Relaxed structures from a DFT study of Mn on La's site in La2O3 (P-3m1)

They can include metastable forms and reference structures, such as a clean host or a free molecule. Learned potentials proposed many of the starting structures, and made any amorphous part.

A periodic cell (La47MnO72, charge +2, net moment 2 μB), relaxed in HSE06:
120
Lattice="0 13.5758 0 11.757 -6.7879 0 0 -6.7879 -12.2783" pbc="T T T"
Mn 1.96 -5.655 -11.536
O 5.929 -7.952 -11.448
O 9.818 -7.929 -11.375
O 7.828 -4.549 -11.374
O 11.748 -4.501 -11.368
O 9.748 -1.165 -11.448
O 1.96 -1.067 -11.444
O 5.86 -1.141 -11.375
O 7.85 2.239 -11.374
O 3.929 2.288 -11.369
O 1.96 -7.302 -11.26
O 0.528 -4.827 -11.283
O 3.392 -4.826 -11.283
La 7.86 -9.073 -10.756
La 7.818 -2.285 -10.756
La 5.875 -5.733 -10.667
La 9.799 -5.661 -10.732
La 0.07 -2.233 -10.674
La 3.851 -2.233 -10.674
La 11.697 -2.218 -10.674
La 5.879 1.127 -10.732
La 9.803 1.055 -10.667
La 1.96 1.165 -10.746
La 3.981 4.57 -10.674
O 9.976 -10.302 -9.33
O 11.753 -6.861 -9.256
O 5.702 -3.514 -9.33
O 9.854 -3.356 -9.251
O 3.925 -0.073 -9.256
O 5.824 3.432 -9.252
O 1.961 3.63 -9.35
O 7.771 -6.765 -9.246
O 1.961 -3.02 -9.151
O 7.906 0.023 -9.245
O 4.25 -6.952 -9.128
O 11.428 -0.164 -9.127
La 1.96 5.672 -7.754
La 9.825 -7.918 -7.703
La 3.917 -4.549 -7.738
La 7.812 -4.548 -7.679
La 11.721 -4.492 -7.7
La 1.96 -1.138 -7.69
La 5.853 -1.13 -7.703
La 9.782 -1.127 -7.672
La 7.866 2.239 -7.679
La 3.956 2.296 -7.7
La 5.896 5.661 -7.672
La 0.004 9.026 -7.737
O 9.784 -5.655 -7.075
O 7.769 -2.303 -7.069
O 5.894 1.133 -7.074
O 1.96 1.216 -7.116
O 7.908 4.485 -7.069
O 1.96 7.919 -7.104
O 11.725 -9.077 -7.019
O 5.884 -5.628 -6.976
O 3.953 -2.289 -7.019
O 9.793 1.16 -6.975
O 0.018 4.516 -7.017
O 3.902 4.516 -7.017
O 9.796 -7.909 -5.274
O 11.738 -4.527 -5.266
O 5.882 -1.121 -5.274
O 3.94 2.261 -5.266
O 1.96 5.676 -5.284
O 3.901 -4.554 -5.24
O 7.836 -4.518 -5.225
O 1.96 -1.119 -5.224
O 9.763 -1.138 -5.193
O 7.842 2.27 -5.225
O 5.915 5.65 -5.193
O 0.02 9.021 -5.24
La 1.96 1.156 -4.682
La 11.737 -9.078 -4.635
La 5.869 -5.651 -4.57
La 9.779 -5.668 -4.615
La 3.941 -2.29 -4.635
La 7.802 -2.263 -4.588
La 5.899 1.12 -4.615
La 9.809 1.137 -4.57
La 7.875 4.525 -4.588
La 0.01 4.55 -4.629
La 3.911 4.55 -4.629
La 1.96 7.898 -4.603
O 5.825 -3.349 -3.065
O 0.01 0.033 -3.057
O 3.91 0.033 -3.057
O 1.96 3.358 -3.097
O 9.853 3.439 -3.064
O 9.866 -3.458 -3.022
O 7.745 0.022 -3.022
O 5.812 3.33 -3.023
O 0.026 6.726 -3.035
O 3.894 6.726 -3.036
O 7.933 6.81 -3.022
O 1.96 10.256 -3.035
La 1.96 -1.204 -1.775
La 11.692 -4.494 -1.745
La 3.986 2.294 -1.746
La 7.871 -4.557 -1.518
La 5.872 -1.123 -1.549
La 9.829 -1.147 -1.522
La 7.806 2.231 -1.518
La 11.755 2.296 -1.517
La 5.848 5.641 -1.522
La 1.96 5.662 -1.548
La 9.805 5.665 -1.549
La 3.923 9.084 -1.517
O 1.96 1.125 -0.98
O 7.861 -2.282 -0.914
O 9.802 1.127 -0.898
O 7.817 4.506 -0.914
O 5.876 7.915 -0.898
O 1.96 7.952 -0.899
O 9.893 -5.61 -0.808
O 3.824 -2.204 -0.824
O 5.784 1.178 -0.808
O 0.008 4.425 -0.824
O 3.913 4.425 -0.824
O 0.097 11.371 -0.824

A periodic cell (La47MnO72, net moment 4 μB), relaxed in HSE06:
120
Lattice="0 13.5758 0 11.757 -6.7879 0 0 -6.7879 -12.2783" pbc="T T T"
O 5.894 -7.942 -11.428
O 9.807 -7.923 -11.393
O 0.1 -4.582 -11.355
O 3.951 -4.521 -11.356
O 7.811 -4.547 -11.374
O 11.752 -4.522 -11.381
O 5.854 -1.16 -11.387
O 1.972 -1.109 -11.424
O 9.798 -1.12 -11.352
O 3.918 2.27 -11.391
O 7.819 2.254 -11.386
O 1.948 5.784 -11.369
Mn 1.27 -6.046 -11.168
La 7.847 -9.054 -10.733
La 5.813 -5.684 -10.723
La 9.785 -5.673 -10.729
La 0.04 -2.26 -10.727
La 3.876 -2.329 -10.73
La 7.819 -2.28 -10.732
La 11.753 -2.284 -10.728
La 1.961 1.137 -10.733
La 5.853 1.113 -10.727
La 9.766 1.155 -10.72
La 3.926 4.56 -10.725
O 0.28 6.956 -9.613
O 9.832 -10.192 -9.28
O 1.979 3.457 -9.27
O 7.876 -6.814 -9.182
O 5.871 -3.404 -9.165
O 9.781 -3.362 -9.211
O 0.008 0.012 -9.232
O 3.949 0.044 -9.17
O 7.836 -0.021 -9.207
O 5.89 3.382 -9.204
O 4.157 -7 -9.069
O 1.928 -3.102 -9.069
La 2.078 5.681 -7.765
La 0.098 9.112 -7.785
La 9.798 -7.898 -7.691
La 3.933 -4.521 -7.741
La 7.816 -4.537 -7.688
La 9.719 -1.173 -7.689
La 1.962 -1.118 -7.688
La 5.852 -1.125 -7.677
La 0.005 2.299 -7.708
La 3.954 2.254 -7.68
La 7.87 2.25 -7.698
La 5.897 5.643 -7.675
O 9.887 1.105 -7.154
O 0.02 4.615 -7.145
O 1.991 7.917 -7.072
O 11.731 -9.039 -7.017
O 5.883 -5.642 -7.003
O 9.806 -5.631 -7.044
O 3.939 -2.271 -7.002
O 7.813 -2.264 -7.006
O 5.913 1.135 -7.006
O 1.956 1.198 -7.043
O 3.935 4.49 -6.975
O 7.893 4.485 -7.017
O 3.916 -4.529 -5.259
O 11.747 -4.469 -5.291
O 9.782 -1.139 -5.282
O 7.895 2.23 -5.268
O 1.99 5.646 -5.253
O 0.034 9.053 -5.297
O 9.803 -7.889 -5.238
O 7.836 -4.519 -5.231
O 1.956 -1.119 -5.232
O 5.861 -1.116 -5.192
O 3.945 2.245 -5.221
O 5.901 5.65 -5.205
La 11.749 -9.058 -4.611
La 5.873 -5.656 -4.587
La 9.804 -5.636 -4.602
La 3.903 -2.279 -4.599
La 7.823 -2.259 -4.565
La 9.856 1.131 -4.636
La 1.955 1.157 -4.603
La 5.915 1.158 -4.565
La 3.949 4.507 -4.57
La 7.867 4.505 -4.582
La 0.013 4.563 -4.646
La 1.972 7.909 -4.619
O 5.869 -3.408 -3.056
O 9.815 -3.392 -3.063
O 7.848 -0.01 -3.056
O 11.743 -0.002 -3.118
O 0.004 0.063 -3.059
O 5.965 3.38 -3.099
O 9.842 3.389 -3.096
O 3.91 6.787 -3.062
O 1.949 10.193 -3.066
O 3.791 0.025 -2.972
O 1.903 3.306 -3.033
O 7.88 6.799 -3.025
La 11.733 -4.492 -1.603
La 1.965 -1.146 -1.605
La 5.873 -1.149 -1.552
La 9.793 -1.13 -1.554
La 11.747 2.273 -1.557
La 1.964 5.661 -1.559
La 7.823 -4.544 -1.55
La 7.821 2.245 -1.54
La 5.875 5.632 -1.544
La 9.795 5.681 -1.536
La 3.914 9.043 -1.547
La 3.84 2.193 -1.425
O 9.803 -5.635 -0.851
O 3.892 -2.263 -0.886
O 7.843 -2.275 -0.906
O 5.855 1.113 -0.91
O 9.798 1.134 -0.89
O 0.002 4.524 -0.883
O 3.903 4.492 -0.933
O 7.855 4.519 -0.885
O 1.945 7.924 -0.903
O 5.868 7.896 -0.893
O 0.003 11.32 -0.871
O 1.819 1.064 -0.704

A periodic cell (La47MnO72, charge -1, net moment 5 μB), relaxed in HSE06:
120
Lattice="0 13.5758 0 11.757 -6.7879 0 0 -6.7879 -12.2783" pbc="T T T"
O 5.9 -7.932 -11.423
O 9.823 -7.936 -11.379
O 0.169 -4.617 -11.399
O 3.752 -4.617 -11.399
O 7.812 -4.546 -11.374
O 1.96 -1.101 -11.434
O 5.854 -1.148 -11.379
O 9.778 -1.144 -11.423
O 7.866 2.242 -11.374
O -0.001 2.297 -11.386
O 3.922 2.298 -11.386
O 1.96 5.856 -11.404
Mn 1.96 -5.652 -11.331
La 7.85 -9.062 -10.736
La 5.794 -5.674 -10.734
La 9.804 -5.656 -10.727
La 0.061 -2.318 -10.741
La 3.86 -2.318 -10.74
La 7.828 -2.274 -10.736
La 5.874 1.132 -10.727
La 9.883 1.114 -10.734
La 1.96 1.151 -10.737
La 0.029 4.603 -10.741
La 3.891 4.603 -10.741
O 9.885 -10.231 -9.255
O 5.793 -3.443 -9.255
O 1.96 3.494 -9.27
O 7.86 -6.812 -9.191
O 9.78 -3.412 -9.203
O 0.014 0.039 -9.208
O 3.907 0.04 -9.208
O 7.818 -0.024 -9.191
O 5.897 3.376 -9.203
O 4.163 -6.929 -9.115
O 1.96 -3.087 -9.126
O 11.514 -0.141 -9.115
La 1.96 5.686 -7.76
La 9.798 -7.921 -7.703
La 3.916 -4.521 -7.748
La 7.839 -4.548 -7.697
La 11.746 -4.515 -7.696
La 1.96 -1.125 -7.698
La 5.879 -1.133 -7.703
La 9.804 -1.13 -7.698
La 7.838 2.24 -7.697
La 3.932 2.273 -7.695
La 5.874 5.658 -7.698
La 0.005 9.054 -7.748
O 1.96 7.942 -7.102
O 11.736 -9.049 -7.017
O 9.804 -5.662 -7.029
O 5.881 -5.633 -7.013
O 3.942 -2.261 -7.017
O 7.808 -2.301 -7.043
O 5.874 1.126 -7.029
O 1.96 1.191 -7.025
O 9.797 1.154 -7.013
O 0.026 4.512 -7.018
O 3.895 4.512 -7.018
O 7.87 4.487 -7.043
O 9.772 -7.927 -5.263
O 3.913 -4.527 -5.271
O 5.906 -1.139 -5.263
O 1.96 5.707 -5.299
O 0.007 9.048 -5.271
O 7.841 -4.539 -5.237
O 11.753 -4.526 -5.227
O 1.96 -1.111 -5.221
O 9.793 -1.13 -5.23
O 7.837 2.249 -5.237
O 3.925 2.262 -5.227
O 5.884 5.658 -5.23
La 11.743 -9.044 -4.609
La 5.868 -5.65 -4.6
La 9.801 -5.677 -4.588
La 3.935 -2.256 -4.609
La 7.846 -2.28 -4.601
La 1.96 1.148 -4.597
La 5.877 1.111 -4.588
La 9.81 1.138 -4.6
La 0.03 4.542 -4.612
La 3.891 4.542 -4.612
La 7.832 4.508 -4.601
La 1.96 7.943 -4.62
O 1.96 3.502 -3.151
O 11.671 -6.826 -3.118
O 5.872 -3.394 -3.068
O 4.007 -0.038 -3.119
O 9.806 3.394 -3.068
O 0.016 6.796 -3.063
O 3.905 6.796 -3.063
O 1.96 10.185 -3.073
O 9.792 -3.406 -3.049
O 7.825 -0.007 -3.034
O 5.885 3.382 -3.049
O 7.853 6.781 -3.035
La 11.734 -4.512 -1.604
La 1.96 -1.144 -1.61
La 5.889 -1.135 -1.566
La 3.944 2.277 -1.604
La 1.96 5.679 -1.572
La 9.789 5.653 -1.566
La 7.85 -4.541 -1.539
La 9.804 -1.137 -1.544
La 7.828 2.247 -1.539
La 5.874 5.651 -1.544
La -0.001 9.064 -1.544
La 3.922 9.064 -1.545
O 1.96 1.141 -1.196
O 9.826 -5.65 -0.888
O 7.854 -2.279 -0.89
O 3.897 -2.242 -0.9
O 5.852 1.139 -0.888
O 9.801 1.129 -0.886
O 0.007 4.505 -0.902
O 3.914 4.505 -0.902
O 7.824 4.509 -0.89
O 1.96 7.946 -0.894
O 5.877 7.917 -0.886
O 0.024 11.333 -0.9

A periodic cell (La47MnO72, charge +2, net moment 2 μB), relaxed in DD-r2SCAN (22.5% exact exchange):
120
Lattice="0 13.59 0 11.7693 -6.795 0 0 -6.795 -12.2225" pbc="T T T"
Mn 1.96 -5.66 -11.47
O 5.927 -7.956 -11.384
O 9.762 -1.161 -11.384
O 1.961 -1.076 -11.379
O 9.83 -7.937 -11.311
O 7.831 -4.555 -11.31
O 11.758 -4.501 -11.304
O 5.861 -1.142 -11.311
O 7.859 2.24 -11.31
O 3.932 2.293 -11.304
O 1.96 -7.307 -11.2
O 0.53 -4.833 -11.222
O 3.391 -4.833 -11.221
La 7.866 -9.08 -10.69
La 9.806 -5.666 -10.67
La 7.825 -2.285 -10.69
La 5.884 1.129 -10.67
La 1.96 1.165 -10.677
La 5.875 -5.734 -10.614
La 0.066 -2.24 -10.619
La 3.855 -2.241 -10.619
La 11.713 -2.217 -10.619
La 9.815 1.061 -10.614
La 3.977 4.577 -10.62
O 9.97 -10.302 -9.281
O 5.72 -3.507 -9.281
O 1.961 3.614 -9.298
O 7.78 -6.78 -9.198
O 9.852 -3.356 -9.202
O 0.002 -0.065 -9.206
O 3.918 -0.065 -9.206
O 7.91 0.015 -9.198
O 5.837 3.439 -9.202
O 4.227 -6.948 -9.074
O 1.96 -3.052 -9.093
O 11.463 -0.152 -9.075
La 9.829 -7.928 -7.671
La 3.911 -4.556 -7.705
La 11.735 -4.496 -7.669
La 1.96 -1.14 -7.651
La 5.861 -1.133 -7.671
La 3.955 2.299 -7.669
La 1.961 5.689 -7.722
La 0.01 9.034 -7.705
La 7.818 -4.549 -7.649
La 9.791 -1.127 -7.634
La 7.872 2.246 -7.649
La 5.899 5.668 -7.633
O 1.96 1.214 -7.078
O 1.96 7.929 -7.053
O 11.734 -9.084 -6.987
O 9.793 -5.661 -7.044
O 3.956 -2.289 -6.987
O 7.78 -2.303 -7.031
O 5.897 1.134 -7.045
O 0.018 4.52 -6.987
O 3.903 4.52 -6.986
O 7.911 4.492 -7.031
O 5.889 -5.632 -6.947
O 9.802 1.163 -6.946
O 9.802 -7.917 -5.238
O 3.906 -4.556 -5.206
O 7.843 -4.523 -5.194
O 11.748 -4.531 -5.229
O 1.96 -1.123 -5.186
O 5.888 -1.123 -5.238
O 9.775 -1.137 -5.162
O 3.942 2.264 -5.229
O 7.847 2.271 -5.194
O 1.96 5.684 -5.247
O 5.915 5.658 -5.162
O 0.015 9.034 -5.206
La 1.96 1.156 -4.65
La 11.745 -9.087 -4.605
La 9.786 -5.673 -4.588
La 3.945 -2.292 -4.605
La 7.815 -2.267 -4.554
La 5.904 1.122 -4.589
La 7.875 4.528 -4.553
La 0.009 4.556 -4.6
La 3.912 4.556 -4.599
La 1.96 7.913 -4.565
La 5.874 -5.655 -4.539
La 9.816 1.14 -4.539
O 1.961 3.363 -3.073
O 9.863 -3.451 -3.008
O 5.837 -3.356 -3.038
O 0.01 0.032 -3.038
O 3.911 0.032 -3.038
O 7.763 0.019 -3.001
O 5.827 3.343 -3.008
O 9.853 3.439 -3.038
O 0.022 6.741 -3.01
O 3.898 6.741 -3.01
O 7.927 6.814 -3.001
O 1.96 10.252 -3.017
La 1.96 -1.202 -1.766
La 11.705 -4.498 -1.737
La 3.986 2.296 -1.737
La 7.873 -4.556 -1.512
La 5.876 -1.124 -1.541
La 9.833 -1.146 -1.517
La 7.817 2.239 -1.512
La 11.767 2.294 -1.51
La 5.857 5.649 -1.517
La 1.96 5.667 -1.539
La 9.814 5.671 -1.541
La 3.923 9.089 -1.51
O 1.961 1.127 -0.963
O 7.863 -2.281 -0.904
O 9.81 1.13 -0.889
O 7.827 4.514 -0.904
O 5.88 7.925 -0.889
O 1.96 7.955 -0.887
O 9.903 -5.613 -0.804
O 3.823 -2.205 -0.818
O 5.786 1.182 -0.804
O 0.006 4.426 -0.817
O 3.916 4.426 -0.818
O 0.097 11.385 -0.818

A periodic cell (La47MnO72, net moment 4 μB), relaxed in DD-r2SCAN (22.5% exact exchange):
120
Lattice="0 13.59 0 11.7693 -6.795 0 0 -6.795 -12.2225" pbc="T T T"
O 5.89 -7.949 -11.376
O 1.964 -1.112 -11.368
O 9.811 -7.93 -11.336
O 0.1 -4.59 -11.289
O 3.93 -4.534 -11.292
O 7.811 -4.55 -11.32
O 11.758 -4.527 -11.321
O 5.852 -1.16 -11.336
O 9.807 -1.118 -11.286
O 3.917 2.274 -11.337
O 7.821 2.259 -11.329
O 1.945 5.796 -11.306
Mn 1.277 -6.046 -11.104
La 7.845 -9.059 -10.679
La 5.809 -5.689 -10.668
La 9.786 -5.676 -10.673
La 0.032 -2.262 -10.672
La 3.871 -2.331 -10.675
La 7.817 -2.281 -10.677
La 11.761 -2.288 -10.668
La 1.96 1.137 -10.676
La 5.854 1.114 -10.675
La 9.768 1.159 -10.661
La 3.924 4.565 -10.674
O 0.284 6.966 -9.548
O 9.831 -10.196 -9.235
O 9.784 -3.374 -9.172
O 0.002 0.008 -9.186
O 7.83 -0.016 -9.17
O 5.887 3.393 -9.164
O 1.978 3.452 -9.227
O 7.866 -6.82 -9.145
O 5.874 -3.402 -9.133
O 3.939 0.036 -9.136
O 4.146 -6.989 -9.027
O 1.931 -3.12 -9.027
La 0.092 9.115 -7.758
La 9.804 -7.911 -7.663
La 3.921 -4.529 -7.72
La 7.817 -4.541 -7.661
La 11.765 -4.498 -7.681
La 9.726 -1.172 -7.667
La 1.959 -1.119 -7.655
La 3.947 2.264 -7.653
La 7.866 2.256 -7.668
La 2.068 5.695 -7.739
La 5.851 -1.125 -7.649
La 5.895 5.652 -7.64
O 9.885 1.107 -7.131
O 0.011 4.618 -7.123
O 11.739 -9.051 -6.99
O 5.881 -5.645 -6.976
O 9.808 -5.64 -7.019
O 3.938 -2.274 -6.974
O 7.817 -2.264 -6.984
O 5.907 1.138 -6.981
O 1.951 1.196 -7.016
O 7.892 4.493 -6.987
O 1.984 7.927 -7.033
O 3.929 4.5 -6.949
O 11.752 -4.476 -5.264
O 9.787 -1.139 -5.259
O 0.021 9.061 -5.268
O 9.807 -7.9 -5.212
O 3.911 -4.533 -5.23
O 7.838 -4.522 -5.205
O 1.951 -1.121 -5.202
O 5.863 -1.116 -5.166
O 3.938 2.25 -5.198
O 7.89 2.235 -5.239
O 1.98 5.653 -5.224
O 5.899 5.657 -5.173
La 11.755 -9.069 -4.585
La 5.87 -5.659 -4.562
La 9.806 -5.644 -4.577
La 3.903 -2.282 -4.573
La 9.853 1.132 -4.611
La 1.95 1.157 -4.581
La 7.868 4.514 -4.554
La 0.004 4.566 -4.622
La 1.965 7.92 -4.59
La 7.827 -2.261 -4.542
La 5.906 1.159 -4.538
La 3.94 4.513 -4.541
O 9.817 -3.394 -3.052
O 11.745 -0.004 -3.094
O 5.948 3.384 -3.077
O 9.839 3.396 -3.075
O 1.94 10.2 -3.052
O 11.767 -6.739 -3.042
O 5.868 -3.41 -3.044
O 3.798 0.029 -2.968
O 7.855 -0.005 -3.044
O 1.902 3.314 -3.02
O 3.906 6.795 -3.046
O 7.885 6.806 -3.017
La 11.739 -4.498 -1.595
La 1.957 -1.146 -1.6
La 5.871 -1.147 -1.555
La 9.798 -1.129 -1.552
La 11.753 2.274 -1.552
La 1.957 5.666 -1.558
La 7.826 -4.546 -1.549
La 7.823 2.249 -1.538
La 5.872 5.637 -1.544
La 9.801 5.686 -1.531
La 3.911 9.053 -1.546
La 3.835 2.199 -1.424
O 3.887 -2.263 -0.89
O 7.843 -2.275 -0.909
O 11.762 -2.27 -0.88
O 5.853 1.117 -0.91
O 9.801 1.137 -0.886
O 3.899 4.496 -0.929
O 7.858 4.527 -0.885
O 1.941 7.932 -0.902
O 5.87 7.906 -0.896
O -0.001 11.333 -0.864
O 9.808 -5.64 -0.846
O 1.811 1.063 -0.699

A periodic cell (La47MnO72, charge -1, net moment 5 μB), relaxed in DD-r2SCAN (22.5% exact exchange):
120
Lattice="0 13.59 0 11.7693 -6.795 0 0 -6.795 -12.2225" pbc="T T T"
O 5.901 -7.936 -11.366
O 1.962 -1.107 -11.374
O 9.791 -1.141 -11.366
O 9.831 -7.941 -11.323
O 0.168 -4.621 -11.331
O 3.755 -4.622 -11.331
O 7.822 -4.547 -11.319
O 11.768 -4.497 -11.327
O 5.861 -1.146 -11.323
O 7.871 2.248 -11.319
O 3.925 2.298 -11.327
O 1.962 5.862 -11.335
Mn 1.962 -5.658 -11.248
La 7.855 -9.067 -10.679
La 5.805 -5.677 -10.68
La 9.812 -5.661 -10.673
La 0.055 -2.318 -10.684
La 3.868 -2.318 -10.684
La 7.838 -2.272 -10.679
La 1.962 1.149 -10.678
La 5.881 1.134 -10.673
La 9.888 1.118 -10.68
La 0.027 4.605 -10.685
La 3.896 4.605 -10.685
O 9.878 -10.231 -9.21
O 7.857 -6.813 -9.157
O 5.814 -3.436 -9.21
O 9.796 -3.403 -9.166
O 0.014 0.027 -9.168
O 3.909 0.027 -9.168
O 7.835 -0.018 -9.157
O 5.897 3.392 -9.166
O 1.962 3.479 -9.22
O 4.146 -6.923 -9.067
O 1.962 -3.118 -9.073
O 11.546 -0.128 -9.067
La 9.811 -7.93 -7.673
La 3.91 -4.531 -7.724
La 7.843 -4.548 -7.669
La 11.761 -4.516 -7.666
La 1.962 -1.128 -7.662
La 5.881 -1.135 -7.673
La 9.814 -1.129 -7.665
La 7.85 2.247 -7.669
La 3.931 2.279 -7.666
La 1.962 5.699 -7.733
La 5.879 5.666 -7.665
La 0.013 9.059 -7.724
O 1.962 7.947 -7.059
O 11.747 -9.06 -6.989
O 9.812 -5.665 -7.007
O 5.886 -5.637 -6.987
O 3.945 -2.265 -6.989
O 7.816 -2.297 -7.014
O 5.88 1.13 -7.007
O 1.962 1.187 -6.995
O 9.806 1.158 -6.987
O 0.025 4.518 -6.99
O 3.899 4.518 -6.99
O 7.876 4.498 -7.014
O 1.962 5.708 -5.265
O 9.785 -7.931 -5.232
O 3.916 -4.533 -5.242
O 7.848 -4.54 -5.212
O 11.765 -4.53 -5.2
O 1.962 -1.116 -5.192
O 5.907 -1.136 -5.232
O 9.803 -1.129 -5.203
O 3.928 2.265 -5.2
O 7.844 2.255 -5.212
O 5.889 5.666 -5.203
O 0.007 9.057 -5.242
La 11.756 -9.058 -4.582
La 5.874 -5.654 -4.574
La 9.809 -5.677 -4.565
La 3.937 -2.263 -4.582
La 7.853 -2.278 -4.573
La 1.962 1.147 -4.565
La 5.884 1.118 -4.565
La 9.819 1.141 -4.574
La 0.026 4.547 -4.584
La 3.897 4.547 -4.584
La 7.84 4.517 -4.573
La 1.962 7.949 -4.589
O 11.696 -6.826 -3.095
O 5.877 -3.396 -3.054
O 3.997 -0.031 -3.095
O 9.815 3.399 -3.053
O 1.962 3.489 -3.122
O 1.962 10.191 -3.058
O 9.8 -3.404 -3.041
O 7.834 -0.003 -3.026
O 5.892 3.391 -3.041
O 0.012 6.802 -3.046
O 3.911 6.802 -3.046
O 7.859 6.792 -3.026
La 11.753 -4.519 -1.595
La 1.962 -1.138 -1.602
La 5.892 -1.134 -1.563
La 3.94 2.276 -1.595
La 1.962 5.682 -1.566
La 9.801 5.661 -1.563
La 7.856 -4.542 -1.538
La 9.814 -1.136 -1.544
La 7.837 2.253 -1.538
La 5.879 5.659 -1.544
La 0 9.073 -1.541
La 3.924 9.073 -1.541
O 1.962 1.142 -1.169
O 9.834 -5.652 -0.888
O 7.859 -2.277 -0.891
O 3.9 -2.245 -0.897
O 5.858 1.143 -0.888
O 9.81 1.132 -0.886
O 0.005 4.51 -0.899
O 3.918 4.51 -0.899
O 7.834 4.518 -0.891
O 5.882 7.927 -0.886
O 1.962 7.951 -0.891
O 0.023 11.345 -0.897

A periodic cell (La47MnO72, charge +2, net moment 2 μB), relaxed in r2SCAN:
120
Lattice="0 13.632 0 11.8057 -6.816 0 0 -6.816 -12.2535" pbc="T T T"
Mn 1.966 -5.677 -11.495
O 5.944 -7.98 -11.413
O 9.795 -1.164 -11.413
O 1.967 -1.081 -11.408
O 9.86 -7.961 -11.341
O 7.856 -4.569 -11.34
O 11.794 -4.516 -11.333
O 5.88 -1.145 -11.341
O 7.883 2.248 -11.34
O 3.945 2.3 -11.333
O 1.966 -7.343 -11.22
O 0.519 -4.841 -11.242
O 3.413 -4.841 -11.242
La 7.889 -9.108 -10.715
La 9.837 -5.684 -10.696
La 7.85 -2.292 -10.715
La 5.902 1.132 -10.696
La 1.966 1.167 -10.702
La 5.893 -5.751 -10.639
La 0.065 -2.248 -10.645
La 3.869 -2.248 -10.646
La 11.75 -2.225 -10.646
La 9.845 1.066 -10.64
La 3.988 4.59 -10.646
O 9.998 -10.332 -9.303
O 5.741 -3.516 -9.303
O 1.967 3.622 -9.322
O 7.803 -6.801 -9.222
O 9.883 -3.365 -9.226
O 0.003 -0.067 -9.231
O 3.93 -0.068 -9.231
O 7.936 0.015 -9.222
O 5.855 3.451 -9.226
O 4.242 -6.969 -9.095
O 1.967 -3.06 -9.114
O 11.496 -0.153 -9.095
La 9.86 -7.953 -7.692
La 3.923 -4.57 -7.729
La 7.842 -4.563 -7.67
La 11.771 -4.51 -7.69
La 1.967 -1.143 -7.672
La 5.879 -1.137 -7.692
La 9.821 -1.13 -7.654
La 3.967 2.306 -7.69
La 7.897 2.253 -7.67
La 1.967 5.706 -7.746
La 5.917 5.686 -7.654
La 0.01 9.062 -7.729
O 9.824 -5.678 -7.064
O 5.915 1.138 -7.064
O 1.966 1.217 -7.095
O 1.966 7.953 -7.075
O 11.77 -9.113 -7.005
O 5.906 -5.649 -6.964
O 3.969 -2.297 -7.005
O 7.804 -2.31 -7.048
O 9.832 1.167 -6.964
O 0.019 4.534 -7.004
O 3.914 4.534 -7.004
O 7.935 4.506 -7.048
O 9.833 -7.942 -5.252
O 5.906 -1.126 -5.252
O 1.966 5.702 -5.262
O 3.917 -4.57 -5.221
O 7.867 -4.537 -5.207
O 11.784 -4.545 -5.243
O 1.967 -1.126 -5.198
O 9.806 -1.141 -5.173
O 3.954 2.271 -5.243
O 7.872 2.279 -5.207
O 5.933 5.675 -5.173
O 0.016 9.062 -5.221
La 1.966 1.16 -4.659
La 11.781 -9.116 -4.615
La 9.817 -5.691 -4.598
La 3.958 -2.3 -4.614
La 7.839 -2.274 -4.563
La 5.922 1.125 -4.598
La 7.9 4.543 -4.563
La 0.01 4.571 -4.609
La 3.923 4.571 -4.609
La 1.966 7.937 -4.576
La 5.891 -5.672 -4.549
La 9.848 1.144 -4.549
O 1.966 3.376 -3.082
O 9.893 -3.463 -3.013
O 5.854 -3.367 -3.048
O 0.007 0.032 -3.045
O 3.925 0.032 -3.044
O 7.785 0.019 -3.009
O 5.845 3.353 -3.013
O 9.885 3.449 -3.048
O 0.025 6.762 -3.019
O 3.908 6.763 -3.019
O 7.953 6.835 -3.009
O 1.966 10.283 -3.023
La 1.967 -1.206 -1.769
La 11.74 -4.513 -1.74
La 3.998 2.304 -1.739
La 7.897 -4.571 -1.519
La 5.894 -1.127 -1.548
La 9.863 -1.15 -1.524
La 7.841 2.245 -1.518
La 11.804 2.301 -1.516
La 1.966 5.685 -1.545
La 5.876 5.667 -1.524
La 9.845 5.689 -1.548
La 3.935 9.116 -1.516
O 1.966 1.13 -0.975
O 7.887 -2.288 -0.906
O 9.84 1.133 -0.892
O 7.852 4.528 -0.906
O 5.898 7.949 -0.892
O 1.966 7.98 -0.888
O 9.932 -5.631 -0.807
O 3.837 -2.213 -0.821
O 5.806 1.185 -0.806
O 0.005 4.442 -0.821
O 3.928 4.442 -0.821
O 0.097 11.419 -0.821
